Relaxed point defects in ZnTa2O6 (Pbcn)

Each is one defect in a periodic cell, named by the atoms that it adds and removes. Nearby atoms may have rearranged, and its site needn't be the most stable one. Unless it was free, the lattice is the bulk crystal's, which may come from another functional.

One interstitial B atom (BO96Ta32Zn16, charge +3), loosely relaxed in r2SCAN:
145
Lattice="0 0 -10.118 9.4142 0 -5.059 0 -17.1189 0" pbc="T T T"
Zn 9.401 -15.418 -13.923
Zn 7.081 -6.759 -13.872
Ta 7.071 -0.96 -13.911
O 8.196 -10.84 -13.288
O 8.332 -2.218 -13.131
O 8.091 -16.526 -13.004
O 8.279 -13.557 -13.046
O 8.362 -7.986 -12.977
O 8.19 -4.978 -13.001
O 5.935 -12.174 -12.363
O 5.738 -9.222 -12.266
O 6.028 -0.602 -12.281
O 5.837 -3.605 -12.247
O 5.793 -14.898 -12.132
O 5.987 -6.377 -12.113
Zn 7.111 -10.624 -11.689
Ta 4.66 -7.608 -11.47
Ta 2.371 -16.179 -11.379
Ta 7.046 -16.175 -11.384
Ta 4.72 -13.363 -11.38
Ta 9.401 -13.395 -11.386
Ta 7.066 -4.784 -11.359
Zn 4.719 -1.734 -11.364
Zn 9.409 -1.734 -11.374
Zn 2.454 -10.402 -11.341
O 3.635 -14.886 -10.608
O 8.313 -14.899 -10.607
O 3.489 -6.383 -10.596
O 8.165 -6.355 -10.592
O 3.482 -12.11 -10.484
O 8.17 -12.089 -10.542
O 3.593 -3.626 -10.477
O 8.296 -3.61 -10.469
O 3.395 -0.597 -10.474
O 8.092 -0.6 -10.468
O 3.744 -9.137 -10.422
O 8.088 -9.17 -10.345
B 6.797 -9.153 -9.88
O 1.326 -16.523 -9.761
O 1.106 -13.559 -9.762
O 5.853 -13.32 -9.787
O 6.027 -16.514 -9.75
O 5.995 -8.039 -9.74
O 1.056 -7.947 -9.704
O 1.241 -4.979 -9.733
O 5.957 -4.988 -9.706
O 1.316 -10.761 -9.608
O 6.144 -10.373 -9.591
O 1.087 -2.221 -9.621
O 5.792 -2.222 -9.614
Zn 4.685 -15.423 -8.855
Zn 9.396 -15.435 -8.87
Ta 2.302 -12.391 -8.866
Ta 0.04 -9.518 -8.861
Zn 2.346 -6.672 -8.869
Ta 4.707 -3.759 -8.85
Ta 7.16 -12.302 -8.816
Zn 7.181 -6.602 -8.761
Ta 0.012 -3.757 -8.831
Ta 2.35 -0.97 -8.844
Ta 7.064 -0.965 -8.841
Ta 4.464 -9.469 -8.663
O 8.187 -10.744 -8.05
O 3.618 -2.223 -8.078
O 8.336 -2.213 -8.069
O 3.582 -13.536 -8.01
O 8.299 -13.543 -8.017
O 3.384 -10.805 -7.979
O 3.376 -16.533 -7.948
O 8.084 -16.531 -7.942
O 3.651 -7.901 -7.936
O 8.426 -7.95 -7.902
O 3.479 -4.974 -7.937
O 8.204 -4.955 -7.917
O 5.914 -12.107 -7.288
O 1.206 -12.184 -7.241
O 5.714 -9.128 -7.196
O 1.129 -3.596 -7.195
O 5.827 -3.58 -7.194
O 1.315 -0.61 -7.226
O 6.015 -0.6 -7.225
O 1.07 -14.917 -7.102
O 5.786 -14.895 -7.138
O 0.947 -9.209 -7.132
O 1.259 -6.336 -7.1
O 5.998 -6.339 -7.056
Ta 4.689 -13.353 -6.384
Ta 0.025 -7.527 -6.37
Ta 2.347 -16.167 -6.326
Ta 7.03 -16.162 -6.326
Zn 7.072 -10.289 -6.312
Ta 2.383 -4.735 -6.292
Ta 7.052 -4.72 -6.282
Zn 4.708 -1.742 -6.314
Zn 2.304 -10.331 -6.234
Ta 4.758 -7.547 -6.233
Ta 9.398 -7.541 -6.248
O 3.608 -14.89 -5.592
O 8.318 -14.912 -5.576
O 8.18 -12.185 -5.516
O 3.417 -6.35 -5.538
O 8.157 -6.317 -5.506
O 3.478 -12.154 -5.447
O 3.685 -9.152 -5.405
O 8.403 -9.14 -5.416
O 3.596 -3.574 -5.413
O 8.302 -3.574 -5.411
O 3.389 -0.598 -5.42
O 8.085 -0.595 -5.42
O 1.324 -16.527 -4.695
O 6.02 -16.516 -4.693
O 5.817 -13.572 -4.75
O 1.111 -13.506 -4.706
O 0.96 -8.011 -4.706
O 1.236 -4.988 -4.669
O 5.936 -4.971 -4.662
O 5.987 -10.796 -4.605
O 5.758 -7.948 -4.647
O 1.096 -2.22 -4.555
O 5.801 -2.219 -4.554
O 1.259 -10.766 -4.543
Ta 7.086 -12.436 -3.905
Zn 4.692 -15.367 -3.818
Ta 2.373 -12.375 -3.803
Ta 4.736 -9.593 -3.817
Zn 2.302 -6.758 -3.813
Ta 0.014 -3.742 -3.785
Ta 4.723 -3.744 -3.756
Ta 2.37 -0.958 -3.791
Ta 0.139 -9.505 -3.646
O 3.439 -10.775 -3.032
O 3.632 -2.21 -3.005
O 3.399 -16.517 -2.894
O 3.591 -13.535 -2.92
O 3.671 -7.938 -2.907
O 3.492 -4.974 -2.892
O 1.236 -12.176 -2.171
O 1.334 -0.601 -2.164
O 1.09 -14.932 -2.058
O 1.112 -9.197 -2.089
O 1.14 -3.602 -2.142
O 1.303 -6.379 -2.014
Ta 0.031 -13.41 -1.297
Ta 2.358 -4.782 -1.275
Zn 0.006 -1.72 -1.252

One interstitial B atom (BO96Ta32Zn16, charge +1), loosely relaxed in r2SCAN:
145
Lattice="0 0 -10.118 9.4142 0 -5.059 0 -17.1189 0" pbc="T T T"
Zn 9.396 -15.383 -13.926
Zn 7.088 -6.773 -13.907
Ta 7.089 -0.953 -13.905
O 8.179 -10.842 -13.285
O 8.354 -2.208 -13.134
O 8.085 -16.516 -13.005
O 8.259 -13.56 -13.034
O 8.393 -7.953 -13.04
O 8.213 -4.951 -13.017
O 5.924 -12.165 -12.332
O 5.743 -9.218 -12.299
O 5.86 -3.597 -12.25
O 6.026 -0.607 -12.28
O 5.76 -14.902 -12.155
O 6.02 -6.371 -12.116
Zn 7.058 -10.59 -11.669
Ta 7.021 -16.157 -11.389
Ta 4.646 -13.354 -11.414
Ta 9.391 -13.373 -11.378
Zn 2.352 -10.283 -11.381
Ta 4.75 -7.64 -11.423
Ta 2.406 -4.802 -11.398
Ta 7.107 -4.784 -11.38
Zn 4.726 -1.751 -11.357
Zn 9.403 -1.737 -11.37
O 3.609 -14.894 -10.604
O 8.298 -14.909 -10.628
O 8.146 -9.214 -10.633
O 3.549 -6.385 -10.589
O 8.19 -6.341 -10.633
O 3.463 -12.103 -10.476
O 8.163 -12.134 -10.517
O 3.629 -3.624 -10.473
O 8.321 -3.598 -10.478
O 3.4 -0.6 -10.475
O 8.085 -0.594 -10.476
O 3.768 -9.16 -10.425
O 1.079 -13.547 -9.759
O 5.796 -13.364 -9.784
O 1.323 -16.524 -9.747
O 6.021 -16.505 -9.745
O 6.091 -8.113 -9.738
O 1.097 -7.955 -9.706
O 1.275 -4.97 -9.737
O 5.986 -4.988 -9.71
O 1.296 -10.75 -9.63
O 6.239 -10.449 -9.568
B 7.082 -9.194 -9.645
O 1.11 -2.209 -9.617
O 5.81 -2.218 -9.608
Zn 4.687 -15.367 -8.859
Zn 9.39 -15.393 -8.871
Ta 2.281 -12.361 -8.889
Ta 0.002 -9.51 -8.865
Zn 2.398 -6.722 -8.871
Ta 7.12 -12.346 -8.807
Ta 9.187 -9.423 -8.774
Zn 7.097 -6.58 -8.801
Ta 0.059 -3.755 -8.84
Ta 4.742 -3.763 -8.833
Ta 2.382 -0.959 -8.84
Ta 7.081 -0.953 -8.84
Ta 4.569 -9.535 -8.705
O 3.64 -2.221 -8.072
O 8.356 -2.199 -8.076
O 8.271 -13.649 -8.007
O 3.538 -13.53 -7.99
O 3.401 -10.799 -8.004
O 3.733 -7.933 -7.98
O 3.381 -16.52 -7.946
O 8.087 -16.531 -7.937
O 8.213 -10.937 -7.937
O 8.461 -7.718 -7.923
O 3.506 -4.977 -7.94
O 8.208 -4.921 -7.933
O 5.876 -12.153 -7.266
O 1.188 -12.174 -7.239
O 0.983 -9.197 -7.184
O 5.728 -9.167 -7.163
O 1.158 -3.606 -7.2
O 5.857 -3.602 -7.192
O 1.323 -0.618 -7.221
O 6.019 -0.606 -7.223
O 1.063 -14.921 -7.103
O 5.76 -14.903 -7.117
O 1.295 -6.347 -7.116
O 5.988 -6.329 -7.041
Ta 9.39 -13.384 -6.367
Ta 4.633 -13.346 -6.36
Ta 0.044 -7.552 -6.382
Ta 2.322 -16.166 -6.326
Ta 7.017 -16.149 -6.326
Zn 7.079 -10.331 -6.297
Ta 4.763 -7.574 -6.265
Ta 2.4 -4.769 -6.289
Ta 7.108 -4.755 -6.271
Zn 4.72 -1.749 -6.306
Zn 2.259 -10.312 -6.207
O 3.588 -14.903 -5.575
O 8.299 -14.92 -5.549
O 8.14 -12.2 -5.481
O 3.427 -6.37 -5.536
O 8.176 -6.312 -5.519
O 3.439 -12.137 -5.439
O 3.655 -9.144 -5.404
O 8.367 -9.115 -5.406
O 3.616 -3.588 -5.419
O 8.333 -3.56 -5.417
O 3.391 -0.601 -5.42
O 8.089 -0.593 -5.419
O 1.312 -16.529 -4.691
O 6.015 -16.52 -4.692
O 1.083 -13.552 -4.69
O 5.779 -13.573 -4.722
O 0.949 -7.999 -4.73
O 5.746 -7.951 -4.658
O 1.249 -4.978 -4.675
O 5.955 -10.804 -4.59
O 5.965 -4.961 -4.65
O 1.108 -2.209 -4.559
O 5.814 -2.208 -4.556
O 1.15 -10.78 -4.529
Ta 7.043 -12.434 -3.863
Zn 4.681 -15.354 -3.818
Ta 2.242 -12.256 -3.825
Ta 4.704 -9.576 -3.812
Zn 2.302 -6.866 -3.812
Ta 0.043 -3.741 -3.779
Ta 4.748 -3.743 -3.765
Ta 2.382 -0.951 -3.787
O 3.395 -10.72 -3.011
O 3.644 -2.202 -3.011
O 3.383 -16.503 -2.893
O 3.536 -13.451 -2.903
O 3.704 -7.929 -2.865
O 3.527 -4.96 -2.894
O 1.335 -0.613 -2.155
O 1.21 -12.182 -2.138
O 0.953 -9.161 -2.097
O 1.174 -3.609 -2.148
O 1.07 -14.933 -2.025
O 1.368 -6.366 -2.007
Ta 2.339 -16.17 -1.259
Ta 0.056 -7.581 -1.213
Zn 0 -1.729 -1.245
